Relaxed structures: P4/nmm SrTiN2(001) on I-4 Cu2ZnSnS4(100)

4 cells of SrTiN2(001) on 1 of Cu2ZnSnS4(100), with [110] along [010]; the film is strained by −1.6% and −1.8% in the plane and +1.6% along its normal. The learned potential PET-MAD placed the film on the substrate, for up to three pairs of terminations. DFT then relaxed up to 6 Å on each side of the interface, with the rest of the substrate held and the rest of the film rigid, and the same atoms of each slab alone.

The interface (18 Cu, 48 N, 36 S, 9 Sn, 24 Sr, 24 Ti and 9 Zn atoms), relaxed in r2SCAN+rVV10:
168
Lattice="5.3958 0 0 0 10.7689 0 0 0 61.44" pbc="T T F"
S 1.843 4.797 6.773
S 3.369 6.274 6.877
Sn 2.123 8.341 7.987
Zn 5.387 5.524 8.163
Cu 2.264 3.329 8.363
Cu 0.347 10.395 8.752
S 1.499 1.409 9.295
S 4.068 4.079 9.448
S 4.008 9.297 9.46
S 1.252 6.74 9.671
Cu 2.706 5.37 10.766
Zn 2.773 10.751 10.759
Sn 0.036 2.68 10.851
Cu 5.345 8.118 10.913
S 4.066 6.667 12.118
S 1.294 9.521 12.128
S 4.011 1.289 12.244
S 1.458 4.083 12.227
Cu 0 0 13.523
Cu 2.698 2.692 13.523
Zn 0 5.385 13.523
Sn 2.698 8.077 13.523
S 1.393 1.3 14.794
S 3.968 4.085 14.828
S 4.125 9.469 14.916
S 1.305 6.684 14.951
Zn 2.698 0 16.221
Sn 0 2.692 16.221
Cu 2.698 5.385 16.221
Cu 0 8.077 16.221
S 4.091 6.684 17.492
S 1.27 9.469 17.526
S 4.003 1.3 17.649
S 1.428 4.085 17.614
Cu 0 0 18.919
Cu 2.698 2.692 18.919
Zn 0 5.385 18.919
Sn 2.698 8.077 18.919
S 1.393 1.3 20.189
S 3.968 4.085 20.224
S 1.305 6.684 20.346
S 4.125 9.469 20.312
Zn 2.698 0 21.617
Sn 0 2.692 21.617
Cu 2.698 5.385 21.617
Cu 0 8.077 21.617
S 4.091 6.684 22.887
S 1.27 9.469 22.922
S 4.003 1.3 23.044
S 1.428 4.085 23.01
Cu 0 0 24.315
Cu 2.698 2.692 24.315
Zn 0 5.385 24.315
Sn 2.698 8.077 24.315
S 1.362 1.33 25.563
S 3.981 4.07 25.617
S 1.306 6.691 25.73
S 4.118 9.483 25.697
Zn 2.621 0.009 26.983
Cu 2.725 5.424 27.008
Cu 5.389 8.079 27.031
Sn 0.017 2.708 27.071
S 4.104 6.698 28.257
S 1.338 9.41 28.29
S 1.47 4.143 28.385
S 3.92 1.302 28.463
Cu 4.89 10.216 29.169
Cu 3.128 3.195 29.464
Zn 0.089 5.549 29.782
Sn 3.103 8.393 29.823
S 4.341 4.053 31.033
S 1.483 6.959 30.99
Sr 2.998 5.556 33.284
Sr 0.26 2.94 33.431
Sr 3.024 0.198 33.5
Sr 0.358 8.223 33.461
N 0.322 0.197 33.845
N 2.927 2.831 33.901
N 0.309 5.578 33.919
N 3.078 8.31 33.872
Ti 0.319 0.198 35.658
Ti 2.982 2.885 35.692
Ti 0.311 5.58 35.703
Ti 3.039 8.271 35.673
N 1.65 1.533 36.43
N 4.351 1.535 36.368
N 1.649 4.231 36.446
N 4.346 4.228 36.402
N 1.675 6.935 36.394
N 4.373 6.933 36.439
N 1.679 9.622 36.361
N 4.377 9.624 36.403
Ti 3.015 0.194 37.048
Ti 0.301 2.886 37.05
Ti 3.011 5.582 37.046
Ti 0.328 8.277 37.047
N 3.013 0.196 38.887
N 0.315 2.888 38.887
N 3.013 5.58 38.887
N 0.315 8.272 38.887
Sr 0.315 0.198 39.023
Sr 3.013 2.89 39.023
Sr 0.315 5.583 39.023
Sr 3.013 8.275 39.023
Sr 3.013 0.198 41.516
Sr 0.315 2.89 41.516
Sr 3.013 5.582 41.516
Sr 0.315 8.275 41.516
N 0.315 0.195 41.652
N 3.013 2.887 41.652
N 0.315 5.579 41.652
N 3.013 8.271 41.652
Ti 0.315 0.195 43.49
Ti 3.013 2.887 43.49
Ti 0.315 5.58 43.49
Ti 3.013 8.272 43.49
N 1.663 1.541 44.178
N 4.362 1.54 44.175
N 1.664 4.232 44.175
N 4.361 4.233 44.178
N 1.663 6.926 44.178
N 4.362 6.925 44.175
N 1.664 9.617 44.175
N 4.361 9.618 44.178
Ti 3.012 0.196 44.863
Ti 0.314 2.888 44.863
Ti 3.012 5.581 44.863
Ti 0.314 8.273 44.863
N 3.013 0.196 46.701
N 0.315 2.888 46.701
N 3.013 5.58 46.701
N 0.315 8.272 46.701
Sr 0.315 0.198 46.836
Sr 3.013 2.89 46.836
Sr 0.315 5.583 46.836
Sr 3.013 8.275 46.836
Sr 3.013 0.198 49.329
Sr 0.315 2.89 49.329
Sr 3.013 5.582 49.329
Sr 0.315 8.275 49.329
N 0.315 0.195 49.466
N 3.013 2.887 49.466
N 0.315 5.579 49.466
N 3.013 8.271 49.466
Ti 0.315 0.196 51.301
Ti 3.013 2.888 51.301
Ti 0.315 5.58 51.301
Ti 3.013 8.272 51.301
N 1.662 1.541 51.976
N 4.361 1.541 51.975
N 1.663 4.233 51.975
N 4.36 4.233 51.976
N 1.662 6.925 51.976
N 4.361 6.926 51.975
N 1.663 9.618 51.975
N 4.36 9.617 51.976
Ti 3.015 0.197 52.656
Ti 0.317 2.889 52.656
Ti 3.015 5.581 52.656
Ti 0.317 8.273 52.656
N 3.019 0.193 54.48
N 0.321 2.885 54.48
N 3.019 5.578 54.48
N 0.321 8.27 54.48
Sr 0.324 0.2 54.677
Sr 3.022 2.892 54.677
Sr 0.324 5.584 54.677
Sr 3.022 8.277 54.677

The strained slab of P4/nmm SrTiN2(001) alone (48 N, 24 Sr and 24 Ti atoms), relaxed in r2SCAN+rVV10:
96
Lattice="5.3958 0 0 0 10.7689 0 0 0 34.56" pbc="T T F"
Sr 3.026 0.214 6.823
Sr 0.327 2.906 6.823
Sr 3.025 5.598 6.823
Sr 0.329 8.29 6.823
N 0.327 0.212 6.975
N 3.024 2.905 6.975
N 0.326 5.597 6.975
N 3.025 8.289 6.975
Ti 0.327 0.213 8.798
Ti 3.024 2.905 8.798
Ti 0.327 5.597 8.797
Ti 3.025 8.29 8.797
N 1.675 1.559 9.483
N 4.373 1.559 9.48
N 1.675 4.251 9.482
N 4.372 4.251 9.481
N 1.676 6.943 9.48
N 4.373 6.943 9.483
N 1.676 9.635 9.481
N 4.374 9.636 9.482
Ti 3.024 0.213 10.166
Ti 0.326 2.905 10.166
Ti 3.024 5.597 10.166
Ti 0.327 8.29 10.166
N 3.024 0.212 11.995
N 0.326 2.904 11.995
N 3.024 5.597 11.995
N 0.326 8.289 11.995
Sr 0.327 0.215 12.131
Sr 3.025 2.907 12.131
Sr 0.327 5.599 12.131
Sr 3.025 8.291 12.131
Sr 3.025 0.215 14.624
Sr 0.327 2.907 14.624
Sr 3.025 5.599 14.624
Sr 0.327 8.291 14.624
N 0.327 0.211 14.76
N 3.024 2.904 14.76
N 0.327 5.596 14.76
N 3.024 8.288 14.76
Ti 0.326 0.212 16.598
Ti 3.024 2.904 16.598
Ti 0.326 5.596 16.598
Ti 3.024 8.288 16.598
N 1.675 1.558 17.286
N 4.373 1.557 17.283
N 1.675 4.249 17.283
N 4.373 4.25 17.286
N 1.675 6.942 17.286
N 4.373 6.941 17.283
N 1.675 9.633 17.283
N 4.373 9.634 17.286
Ti 3.024 0.213 17.971
Ti 0.326 2.905 17.971
Ti 3.024 5.597 17.971
Ti 0.326 8.289 17.971
N 3.024 0.212 19.809
N 0.326 2.904 19.809
N 3.024 5.597 19.809
N 0.326 8.289 19.809
Sr 0.327 0.215 19.944
Sr 3.025 2.907 19.944
Sr 0.327 5.599 19.944
Sr 3.025 8.291 19.944
Sr 3.025 0.215 22.437
Sr 0.327 2.907 22.437
Sr 3.025 5.599 22.437
Sr 0.327 8.291 22.437
N 0.327 0.211 22.573
N 3.024 2.904 22.573
N 0.327 5.596 22.573
N 3.024 8.288 22.573
Ti 0.327 0.212 24.409
Ti 3.025 2.904 24.409
Ti 0.327 5.597 24.409
Ti 3.025 8.289 24.409
N 1.674 1.557 25.083
N 4.373 1.558 25.083
N 1.675 4.25 25.083
N 4.372 4.25 25.083
N 1.674 6.942 25.083
N 4.373 6.942 25.083
N 1.675 9.634 25.083
N 4.372 9.634 25.083
Ti 3.027 0.213 25.764
Ti 0.329 2.905 25.764
Ti 3.027 5.598 25.764
Ti 0.329 8.29 25.764
N 3.03 0.21 27.587
N 0.332 2.902 27.587
N 3.03 5.594 27.587
N 0.332 8.286 27.587
Sr 0.335 0.216 27.785
Sr 3.033 2.909 27.785
Sr 0.335 5.601 27.785
Sr 3.033 8.293 27.785

The interface (18 Cu, 48 N, 36 S, 9 Sn, 24 Sr, 24 Ti and 9 Zn atoms), relaxed in r2SCAN+rVV10:
168
Lattice="5.3958 0 0 0 10.7689 0 0 0 64" pbc="T T F"
S 3.938 6.584 7.837
S 1.429 9.623 7.773
Sn 2.661 8.156 9.086
Zn 5.148 5.97 9.537
Cu 0.255 10.191 9.479
Cu 2.686 2.675 10.305
S 1.24 1.166 10.631
S 4.138 4.163 10.683
S 1.423 6.748 10.781
S 4.058 9.38 10.761
Cu 0.019 8.05 12.042
Sn 0.029 2.676 12.146
Cu 2.729 5.372 12.058
Zn 2.709 10.719 12.055
S 4.102 6.687 13.357
S 1.262 9.462 13.395
S 3.975 1.28 13.52
S 1.463 4.11 13.492
Cu 0 0 14.784
Cu 2.698 2.692 14.784
Zn 0 5.385 14.784
Sn 2.698 8.077 14.784
S 1.393 1.3 16.054
S 3.968 4.085 16.089
S 1.305 6.684 16.211
S 4.125 9.469 16.177
Zn 2.698 0 17.482
Sn 0 2.692 17.482
Cu 2.698 5.385 17.482
Cu 0 8.077 17.482
S 4.091 6.684 18.752
S 1.27 9.469 18.787
S 4.003 1.3 18.909
S 1.428 4.085 18.875
Cu 0 0 20.18
Cu 2.698 2.692 20.18
Zn 0 5.385 20.18
Sn 2.698 8.077 20.18
S 1.393 1.3 21.45
S 3.968 4.085 21.485
S 1.305 6.684 21.607
S 4.125 9.469 21.572
Zn 2.698 0 22.878
Sn 0 2.692 22.878
Cu 2.698 5.385 22.878
Cu 0 8.077 22.878
S 4.091 6.684 24.148
S 1.27 9.469 24.183
S 4.003 1.3 24.305
S 1.428 4.085 24.27
Cu 0 0 25.575
Cu 2.698 2.692 25.575
Zn 0 5.385 25.575
Sn 2.698 8.077 25.575
S 1.468 1.237 26.818
S 3.889 4.158 26.856
S 1.281 6.699 27.02
S 4.159 9.445 26.98
Sn 5.368 2.675 28.173
Cu 2.642 5.374 28.313
Zn 2.726 10.731 28.29
Cu 5.381 8.055 28.352
S 3.978 6.746 29.612
S 1.366 9.396 29.615
S 1.277 4.175 29.739
S 4.115 1.183 29.774
Cu 2.711 2.701 30.183
Zn 0.274 5.929 30.807
Cu 5.194 10.299 30.834
Sn 2.787 8.205 31.253
S 1.386 6.713 32.545
S 4.111 9.64 32.608
Sr 2.683 0.016 35.122
Sr 2.641 5.441 35.143
Sr 5.36 8.117 35.053
Sr 5.362 2.726 35.186
N 0.003 0.056 35.413
N 2.664 2.73 35.392
N 5.326 5.407 35.405
N 2.659 8.111 35.439
Ti 5.375 0.035 37.225
Ti 2.665 2.729 37.211
Ti 5.348 5.427 37.22
Ti 2.663 8.115 37.239
N 1.321 1.389 37.927
N 4.022 1.388 37.904
N 1.309 4.075 37.897
N 4.008 4.074 37.922
N 1.308 6.764 37.927
N 4.007 6.765 37.944
N 1.321 9.465 37.949
N 4.02 9.466 37.926
Ti 2.67 0.041 38.589
Ti 5.363 2.732 38.589
Ti 2.659 5.421 38.589
Ti 5.362 8.115 38.589
N 2.664 0.038 40.423
N 5.362 2.73 40.423
N 2.664 5.423 40.423
N 5.362 8.115 40.423
Sr 5.363 0.041 40.559
Sr 2.665 2.733 40.559
Sr 5.363 5.425 40.559
Sr 2.665 8.117 40.559
Sr 2.665 0.04 43.052
Sr 5.363 2.733 43.052
Sr 2.665 5.425 43.052
Sr 5.363 8.117 43.052
N 5.363 0.037 43.188
N 2.665 2.729 43.188
N 5.363 5.422 43.188
N 2.665 8.114 43.188
Ti 5.362 0.037 45.026
Ti 2.664 2.73 45.026
Ti 5.362 5.422 45.026
Ti 2.664 8.114 45.026
N 1.315 1.383 45.714
N 4.014 1.383 45.711
N 1.316 4.075 45.711
N 4.013 4.076 45.714
N 1.315 6.768 45.714
N 4.014 6.767 45.711
N 1.316 9.459 45.711
N 4.013 9.46 45.714
Ti 2.664 0.038 46.399
Ti 5.362 2.731 46.399
Ti 2.664 5.423 46.399
Ti 5.362 8.115 46.399
N 2.664 0.038 48.237
N 5.362 2.73 48.237
N 2.664 5.423 48.237
N 5.362 8.115 48.237
Sr 5.363 0.041 48.372
Sr 2.665 2.733 48.372
Sr 5.363 5.425 48.372
Sr 2.665 8.117 48.372
Sr 2.665 0.04 50.865
Sr 5.363 2.733 50.865
Sr 2.665 5.425 50.865
Sr 5.363 8.117 50.865
N 5.363 0.037 51.002
N 2.665 2.729 51.002
N 5.363 5.422 51.002
N 2.665 8.114 51.002
Ti 5.363 0.038 52.837
Ti 2.665 2.73 52.837
Ti 5.363 5.423 52.837
Ti 2.665 8.115 52.837
N 1.314 1.383 53.512
N 4.013 1.383 53.511
N 1.315 4.076 53.511
N 4.012 4.075 53.512
N 1.314 6.768 53.512
N 4.013 6.768 53.511
N 1.315 9.46 53.511
N 4.012 9.46 53.512
Ti 2.667 0.039 54.192
Ti 5.365 2.731 54.192
Ti 2.667 5.423 54.192
Ti 5.365 8.116 54.192
N 2.671 0.035 56.016
N 5.369 2.728 56.016
N 2.671 5.42 56.016
N 5.369 8.112 56.016
Sr 5.371 0.042 56.213
Sr 2.674 2.734 56.213
Sr 5.371 5.427 56.213
Sr 2.674 8.119 56.213
